Relaxed structures from a DFT study of these cases:
- the reaction Al(CO)* + CO(g) → Al(CO)2* at a top Al atom (originally bonded to 5 F) on α-AlF3(01-12) at its fivefold site
- the reaction Al(CO)2* + 3 F* → Al vacancy + AlF3(CO)2(g) at a top Al atom (originally bonded to 5 F) on α-AlF3(01-12) at its fivefold site
- the reaction Al* + 3 F* → Al vacancy + AlF3(g) at a top Al atom (originally bonded to 5 F) on α-AlF3(01-12) at its fivefold site
- the reaction Al* + 3 F* + 2 CO(g) → Al vacancy + AlF3(CO)2(g) at a top Al atom (originally bonded to 5 F) on α-AlF3(01-12) at its fivefold site
- the vacancy left by removing a top Al atom (originally bonded to 5 F) and 3 F on α-AlF3(01-12) at its fivefold site
- the etch reaction AlF3(s) + 2 CO(g) → AlF3(CO)2(g) of bulk AlF3 (R-3c)
- a top Al atom (originally bonded to 5 F) carrying 1 CO on α-AlF3(01-12) at its fivefold site
- a top Al atom (originally bonded to 5 F) carrying 2 CO on α-AlF3(01-12) at its fivefold site

They can include metastable forms and reference structures, such as a clean host or a free molecule. Learned potentials proposed many of the starting structures, and made any amorphous part.

A slab (Al48C2F144O2), relaxed in r2SCAN+rVV10 with the first 56 atoms held:
196
Lattice="13.872 0 0 0.5614 13.8607 0 0 0 30" pbc="T T F"
F 6.68 0.451 6
F 13.616 0.451 6.001
F 3.353 3.916 6
F 10.285 3.914 6.001
F 6.958 7.379 6.001
F 13.898 7.383 6
F 3.633 10.847 6
F 10.57 10.849 6
F 1.965 0.369 7.363
F 8.901 0.369 7.363
F 3.991 1.794 7.396
F 10.927 1.794 7.397
F 5.574 3.834 7.363
F 12.509 3.834 7.362
F 0.663 5.26 7.395
F 7.6 5.259 7.396
F 2.246 7.3 7.363
F 9.181 7.299 7.362
F 4.272 8.725 7.396
F 11.207 8.725 7.395
F 5.854 10.765 7.363
F 12.791 10.765 7.363
F 0.944 12.19 7.396
F 7.88 12.19 7.396
Al 0.153 0.141 7.579
Al 7.089 0.141 7.579
Al 3.762 3.606 7.579
Al 10.697 3.606 7.58
Al 0.434 7.072 7.579
Al 7.37 7.071 7.579
Al 4.042 10.536 7.579
Al 10.978 10.537 7.579
Al 3.605 0.18 7.966
Al 10.541 0.18 7.967
Al 0.277 3.646 7.966
Al 7.214 3.645 7.967
Al 3.886 7.111 7.966
Al 10.822 7.111 7.965
Al 0.559 10.576 7.966
Al 7.494 10.576 7.966
F 6.93 1.913 8.076
F 13.866 1.913 8.076
F 2.002 3.298 8.083
F 8.938 3.297 8.086
F 3.603 5.378 8.076
F 10.539 5.378 8.075
F 5.611 6.763 8.085
F 12.546 6.763 8.082
F 7.211 8.843 8.075
F 14.147 8.843 8.077
F 2.283 10.227 8.084
F 9.219 10.228 8.083
F 3.883 12.308 8.076
F 10.819 12.308 8.077
F 5.891 13.693 8.084
F 12.827 13.693 8.084
F 4.149 3.348 9.428
F 0.809 6.809 9.421
F 7.741 6.798 9.425
F 11.341 10.218 9.409
F 4.414 10.275 9.423
F 1.139 13.737 9.41
F 11.064 3.364 9.452
F 8.007 13.756 9.457
F 3.347 0.61 9.627
F 10.214 0.63 9.6
F 6.924 4.051 9.628
F 13.833 4.081 9.609
F 3.568 7.533 9.616
F 10.498 7.508 9.622
F 7.165 11.009 9.607
F 14.103 11.001 9.609
F 12.439 0.632 10.722
F 11.482 12.366 10.698
F 0.7 2.035 10.876
F 9.076 4.049 10.949
F 2.139 4.09 10.858
F 4.273 5.49 10.902
F 5.724 7.53 10.883
F 12.656 7.526 10.872
F 7.86 8.941 10.857
F 0.928 8.956 10.874
F 2.397 10.997 10.874
F 9.328 10.978 10.874
F 4.56 12.421 10.901
F 5.486 0.602 11.015
F 7.608 2.012 10.964
F 11.189 5.471 10.98
Al 0.271 0.293 11.13
Al 3.88 3.749 11.143
Al 0.539 7.22 11.131
Al 7.475 7.209 11.137
Al 4.145 10.683 11.136
Al 11.088 10.684 11.117
Al 7.253 0.262 11.208
Al 10.828 3.715 11.198
Al 10.759 0.22 11.292
Al 0.428 3.757 11.332
Al 0.674 10.694 11.343
Al 7.613 10.669 11.327
Al 3.745 0.288 11.379
Al 7.352 3.747 11.37
Al 4.009 7.221 11.354
Al 10.945 7.222 11.358
F 10.482 2.006 11.634
F 3.494 2.057 11.624
F 5.596 3.437 11.628
F 12.556 3.423 11.621
F 7.098 5.513 11.618
F 14.035 5.52 11.603
F 2.256 6.902 11.615
F 9.189 6.906 11.626
F 3.761 8.982 11.614
F 10.696 8.989 11.617
F 5.86 10.352 11.601
F 12.793 10.363 11.61
F 7.387 12.424 11.631
F 14.315 12.453 11.586
F 2.554 13.829 11.607
F 9.534 13.791 11.603
F 11.863 13.658 12.831
F 13.825 0.763 12.86
F 3.556 4.206 12.89
F 7.156 7.674 12.88
F 14.093 7.685 12.867
F 3.837 11.145 12.874
F 10.776 11.207 12.866
F 7.056 0.696 13.01
F 0.859 3.524 13.045
F 10.517 4.104 12.996
F 7.969 10.336 13.04
F 4.077 0.025 13.12
F 7.735 3.522 13.105
F 4.387 6.957 13.081
F 11.335 6.993 13.083
F 1.04 10.397 13.056
F 8.168 12.51 14.226
O 9.751 1.018 14.289
F 12.634 4.022 14.281
F 1.205 12.528 14.321
C 10.552 1.788 14.441
F 5.691 4.067 14.429
F 0.881 5.643 14.416
F 2.367 7.581 14.436
F 9.301 7.614 14.414
F 4.528 9.087 14.422
F 11.504 9.138 14.377
F 5.973 11.052 14.425
F 12.894 11.139 14.43
Al 0.267 0.405 14.542
F 2.039 0.627 14.472
F 4.187 2.149 14.481
Al 3.94 3.891 14.544
F 7.831 5.637 14.487
Al 0.623 7.393 14.52
Al 7.559 7.378 14.532
Al 4.22 10.819 14.525
Al 11.181 10.866 14.511
Al 7.201 0.3 14.723
Al 10.948 3.978 14.71
Al 7.749 10.79 14.833
Al 0.528 3.88 14.853
Al 7.442 3.871 14.915
Al 4.135 7.348 14.919
Al 11.083 7.437 14.896
Al 0.8 10.851 14.888
Al 3.762 0.395 14.956
F 9.537 10.452 14.991
F 7.292 2.028 15.071
F 0.237 2.127 15.056
F 3.853 5.544 15.135
F 10.796 5.654 15.136
F 5.934 7.05 15.109
F 12.875 7.078 15.115
F 0.48 9.04 15.105
F 2.597 10.476 15.076
F 5.569 0.062 15.166
F 2.313 3.63 15.153
F 9.26 3.673 15.174
F 7.417 9.018 15.155
F 4.075 12.446 15.16
F 12.713 0.124 15.355
F 10.964 12.327 15.541
F 8.779 13.847 16.163
F 13.937 4.307 16.413
F 7.569 11.341 16.397
F 3.519 0.801 16.549
F 7.129 4.19 16.517
F 3.846 7.756 16.504
F 10.784 7.867 16.475
F 0.541 11.236 16.483
C 11.478 3.55 16.782
Al 10.309 13.302 16.868
F 10.531 0.893 16.954
O 11.618 3.423 17.881
F 10.133 12.337 18.159

A slab (Al48C2F144O2), relaxed in r2SCAN+rVV10 with the first 56 atoms held:
196
Lattice="13.872 0 0 0.5614 13.8607 0 0 0 30" pbc="T T F"
F 6.68 0.451 6
F 13.616 0.451 6.001
F 3.353 3.916 6
F 10.285 3.914 6.001
F 6.958 7.379 6.001
F 13.898 7.383 6
F 3.633 10.847 6
F 10.57 10.849 6
F 1.965 0.369 7.363
F 8.901 0.369 7.363
F 3.991 1.794 7.396
F 10.927 1.794 7.397
F 5.574 3.834 7.363
F 12.509 3.834 7.362
F 0.663 5.26 7.395
F 7.6 5.259 7.396
F 2.246 7.3 7.363
F 9.181 7.299 7.362
F 4.272 8.725 7.396
F 11.207 8.725 7.395
F 5.854 10.765 7.363
F 12.791 10.765 7.363
F 0.944 12.19 7.396
F 7.88 12.19 7.396
Al 0.153 0.141 7.579
Al 7.089 0.141 7.579
Al 3.762 3.606 7.579
Al 10.697 3.606 7.58
Al 0.434 7.072 7.579
Al 7.37 7.071 7.579
Al 4.042 10.536 7.579
Al 10.978 10.537 7.579
Al 3.605 0.18 7.966
Al 10.541 0.18 7.967
Al 0.277 3.646 7.966
Al 7.214 3.645 7.967
Al 3.886 7.111 7.966
Al 10.822 7.111 7.965
Al 0.559 10.576 7.966
Al 7.494 10.576 7.966
F 6.93 1.913 8.076
F 13.866 1.913 8.076
F 2.002 3.298 8.083
F 8.938 3.297 8.086
F 3.603 5.378 8.076
F 10.539 5.378 8.075
F 5.611 6.763 8.085
F 12.546 6.763 8.082
F 7.211 8.843 8.075
F 14.147 8.843 8.077
F 2.283 10.227 8.084
F 9.219 10.228 8.083
F 3.883 12.308 8.076
F 10.819 12.308 8.077
F 5.891 13.693 8.084
F 12.827 13.693 8.084
F 4.131 3.341 9.434
F 11.06 3.359 9.45
F 0.814 6.794 9.419
F 7.745 6.796 9.417
F 11.367 10.223 9.393
F 4.424 10.276 9.428
F 1.082 13.752 9.446
F 7.964 13.756 9.43
F 3.372 0.599 9.635
F 10.306 0.644 9.608
F 13.839 4.046 9.624
F 6.902 4.065 9.62
F 3.565 7.531 9.616
F 10.495 7.529 9.608
F 7.17 11.009 9.609
F 14.135 10.997 9.617
F 11.538 12.368 10.725
F 7.88 8.942 10.846
F 9.349 10.984 10.837
F 7.594 2.024 10.918
F 2.119 4.055 10.9
F 9.057 4.08 10.92
F 4.26 5.476 10.9
F 11.201 5.485 10.891
F 5.727 7.526 10.86
F 12.674 7.526 10.862
F 0.963 8.935 10.868
F 2.43 10.993 10.883
F 4.608 12.413 10.92
F 12.426 0.594 11.005
F 0.662 2.005 10.962
F 5.488 0.622 11.067
Al 0.551 7.204 11.13
Al 7.48 7.214 11.127
Al 4.179 10.674 11.149
Al 11.112 10.674 11.092
Al 0.3 0.247 11.19
Al 7.238 0.268 11.181
Al 3.871 3.735 11.152
Al 10.796 3.748 11.186
Al 10.685 0.209 11.341
Al 4.019 7.212 11.35
Al 10.951 7.216 11.33
Al 0.712 10.659 11.35
Al 7.642 10.672 11.33
Al 3.761 0.273 11.401
Al 0.403 3.745 11.361
Al 7.34 3.755 11.357
F 9.491 13.737 11.431
F 3.481 2.039 11.635
F 10.405 2.036 11.632
F 5.588 3.428 11.625
F 12.521 3.437 11.634
F 7.083 5.521 11.61
F 14.034 5.509 11.614
F 2.267 6.883 11.614
F 9.194 6.895 11.61
F 3.777 8.974 11.622
F 10.707 8.977 11.581
F 5.89 10.331 11.61
F 12.828 10.328 11.597
F 7.376 12.426 11.633
F 14.334 12.409 11.632
F 2.589 13.768 11.571
F 10.791 11.152 12.811
F 3.559 4.182 12.903
F 7.149 7.697 12.859
F 14.117 7.664 12.872
F 3.882 11.146 12.894
F 0.202 0.627 12.982
F 7.231 0.715 12.979
F 10.529 4.298 12.959
F 11.354 6.96 13.043
F 8.038 10.341 13.034
F 11.401 13.586 12.961
F 0.779 3.516 13.102
F 7.736 3.533 13.08
F 4.417 6.935 13.068
F 1.139 10.359 13.058
F 4.052 0.035 13.164
O 12.002 1.56 13.651
C 11.431 2.338 14.209
F 11.605 9.124 14.188
F 9.322 7.716 14.318
F 13.01 11.064 14.318
F 8.263 12.495 14.26
F 5.717 4.088 14.419
F 12.678 4.374 14.395
F 7.885 5.673 14.449
F 2.409 7.599 14.387
F 4.58 9.078 14.409
Al 11.271 10.822 14.426
F 6.056 11.032 14.411
F 1.27 12.502 14.407
F 4.245 2.14 14.517
F 0.984 5.647 14.516
Al 0.664 7.376 14.522
Al 7.59 7.407 14.503
Al 4.309 10.813 14.536
Al 3.973 3.879 14.554
Al 7.468 0.34 14.68
Al 0.382 0.354 14.692
Al 10.913 4.194 14.725
F 2.123 0.595 14.807
Al 11.102 7.527 14.821
Al 7.845 10.802 14.85
Al 0.547 3.9 14.915
Al 7.479 3.886 14.9
Al 4.167 7.34 14.901
Al 0.874 10.79 14.892
Al 3.957 0.375 15.036
F 9.645 10.443 14.989
F 5.788 0.062 15.086
F 0.19 2.086 15.113
F 7.312 2.061 15.087
F 2.332 3.576 15.138
F 9.279 3.669 15.106
F 3.86 5.533 15.135
F 5.966 7.053 15.093
F 12.887 7.073 15.076
F 0.542 9.006 15.141
F 2.675 10.485 15.107
F 10.643 5.834 15.164
F 7.463 9.029 15.167
F 4.215 12.432 15.212
F 11.212 12.294 15.348
F 9.059 0.309 15.471
F 13.298 13.801 15.529
F 11.042 1.642 16.204
Al 11.424 13.822 16.189
F 10.854 8.098 16.367
F 7.631 11.334 16.413
F 14.037 4.226 16.512
F 7.17 4.267 16.49
F 3.854 7.752 16.481
F 0.536 11.205 16.469
F 3.875 0.773 16.646
C 11.388 3.99 16.863
F 11.347 13.313 17.737
O 11.48 3.979 17.975

A slab (Al48C2F144O2), relaxed in r2SCAN+rVV10 with the first 56 atoms held:
196
Lattice="13.872 0 0 0.5614 13.8607 0 0 0 30" pbc="T T F"
F 6.68 0.451 6
F 13.616 0.451 6.001
F 3.353 3.916 6
F 10.285 3.914 6.001
F 6.958 7.379 6.001
F 13.898 7.383 6
F 3.633 10.847 6
F 10.57 10.849 6
F 1.965 0.369 7.363
F 8.901 0.369 7.363
F 3.991 1.794 7.396
F 10.927 1.794 7.397
F 5.574 3.834 7.363
F 12.509 3.834 7.362
F 0.663 5.26 7.395
F 7.6 5.259 7.396
F 2.246 7.3 7.363
F 9.181 7.299 7.362
F 4.272 8.725 7.396
F 11.207 8.725 7.395
F 5.854 10.765 7.363
F 12.791 10.765 7.363
F 0.944 12.19 7.396
F 7.88 12.19 7.396
Al 0.153 0.141 7.579
Al 7.089 0.141 7.579
Al 3.762 3.606 7.579
Al 10.697 3.606 7.58
Al 0.434 7.072 7.579
Al 7.37 7.071 7.579
Al 4.042 10.536 7.579
Al 10.978 10.537 7.579
Al 3.605 0.18 7.966
Al 10.541 0.18 7.967
Al 0.277 3.646 7.966
Al 7.214 3.645 7.967
Al 3.886 7.111 7.966
Al 10.822 7.111 7.965
Al 0.559 10.576 7.966
Al 7.494 10.576 7.966
F 6.93 1.913 8.076
F 13.866 1.913 8.076
F 2.002 3.298 8.083
F 8.938 3.297 8.086
F 3.603 5.378 8.076
F 10.539 5.378 8.075
F 5.611 6.763 8.085
F 12.546 6.763 8.082
F 7.211 8.843 8.075
F 14.147 8.843 8.077
F 2.283 10.227 8.084
F 9.219 10.228 8.083
F 3.883 12.308 8.076
F 10.819 12.308 8.077
F 5.891 13.693 8.084
F 12.827 13.693 8.084
F 4.132 3.355 9.418
F 0.805 6.801 9.424
F 7.757 6.814 9.419
F 4.425 10.269 9.416
F 11.357 10.259 9.422
F 1.092 13.723 9.416
F 8.043 13.735 9.415
F 11.044 3.371 9.501
F 3.283 0.605 9.605
F 10.234 0.6 9.62
F 6.961 4.081 9.618
F 13.802 4.071 9.608
F 3.563 7.53 9.613
F 10.52 7.483 9.634
F 7.18 11.016 9.608
F 14.111 11.004 9.613
F 0.668 2.008 10.845
F 2.119 4.072 10.799
F 5.734 7.549 10.849
F 4.564 12.415 10.849
F 5.469 0.607 10.856
F 12.394 0.582 10.882
F 7.638 2.022 10.879
F 4.278 5.488 10.919
F 12.66 7.499 10.897
F 0.939 8.945 10.868
F 7.889 8.964 10.853
F 2.408 11.002 10.862
F 9.354 10.999 10.873
F 11.502 12.398 10.884
F 9.085 4.069 11.024
Al 0.281 0.272 11.126
Al 7.219 0.288 11.124
F 11.199 5.454 11.052
Al 0.552 7.202 11.138
Al 7.479 7.224 11.131
Al 4.163 10.683 11.128
Al 11.101 10.662 11.137
Al 3.859 3.744 11.156
Al 3.752 0.283 11.326
Al 10.685 0.26 11.35
Al 0.431 3.74 11.319
Al 10.821 3.715 11.28
Al 4.026 7.224 11.346
Al 0.701 10.674 11.342
Al 7.633 10.688 11.336
Al 7.344 3.752 11.369
Al 10.948 7.2 11.388
F 5.592 3.366 11.517
F 3.469 2.029 11.581
F 7.09 5.525 11.592
F 14.052 5.499 11.62
F 2.269 6.901 11.616
F 9.19 6.912 11.636
F 3.765 8.994 11.594
F 10.714 8.968 11.62
F 12.819 10.344 11.61
F 5.881 10.362 11.607
F 14.32 12.437 11.617
F 7.384 12.452 11.602
F 2.556 13.804 11.601
F 9.495 13.8 11.614
F 10.44 2.005 11.667
F 12.56 3.399 11.657
F 6.935 0.759 12.859
F 13.841 0.763 12.855
F 3.447 4.162 12.865
F 14.095 7.693 12.863
F 7.174 7.762 12.852
F 10.798 11.117 12.881
F 3.852 11.166 12.861
F 0.921 3.44 13.012
F 4.74 13.838 13.025
F 7.727 3.464 13.103
F 10.547 4.048 13.135
F 4.45 7.036 13.055
F 11.311 6.958 13.13
F 1.104 10.399 13.059
F 8.039 10.434 13.052
F 11.621 13.823 13.085
F 5.634 4.477 13.69
F 4.356 2.164 14.194
F 7.703 5.674 14.244
F 2.163 0.676 14.325
F 12.847 4.146 14.277
F 1.057 5.653 14.338
F 2.405 7.693 14.335
F 11.282 2.077 14.431
F 4.576 9.15 14.434
F 12.954 11.023 14.378
F 6.023 11.108 14.381
F 1.272 12.554 14.366
F 8.2 12.583 14.374
Al 0.438 0.431 14.483
Al 7.333 0.458 14.508
F 9.087 0.678 14.547
Al 4.103 3.937 14.538
Al 0.687 7.378 14.496
Al 7.557 7.392 14.498
F 11.48 9.055 14.493
Al 11.215 10.79 14.526
Al 4.277 10.884 14.514
F 9.318 7.506 14.563
Al 3.935 0.484 14.825
Al 11.212 3.801 14.794
Al 0.729 3.893 14.795
Al 6.951 3.971 14.767
Al 10.889 0.337 14.908
Al 4.143 7.398 14.886
Al 0.854 10.812 14.888
Al 7.778 10.843 14.879
F 7.154 2.133 15.046
F 3.795 5.635 15.013
Al 11.119 7.29 14.961
F 5.719 0.118 15.085
F 12.696 0.071 15.077
F 0.309 2.087 15.104
F 2.46 3.543 15.104
F 12.947 6.988 15.083
F 5.946 7.103 15.15
F 0.522 9.014 15.135
F 7.467 9.049 15.095
F 2.652 10.537 15.098
F 9.576 10.506 15.088
F 4.154 12.53 15.115
F 10.851 5.469 15.207
F 11.108 12.432 15.156
F 5.375 3.784 15.808
F 7.889 4.299 16.122
F 3.618 0.96 16.385
C 9.77 3.254 16.419
F 0.378 4.354 16.38
F 10.705 0.758 16.516
F 3.794 7.796 16.465
F 0.533 11.267 16.455
F 7.492 11.28 16.459
F 10.915 7.658 16.569
C 12.264 3.324 16.834
O 9.492 2.954 17.463
O 12.516 2.96 17.864
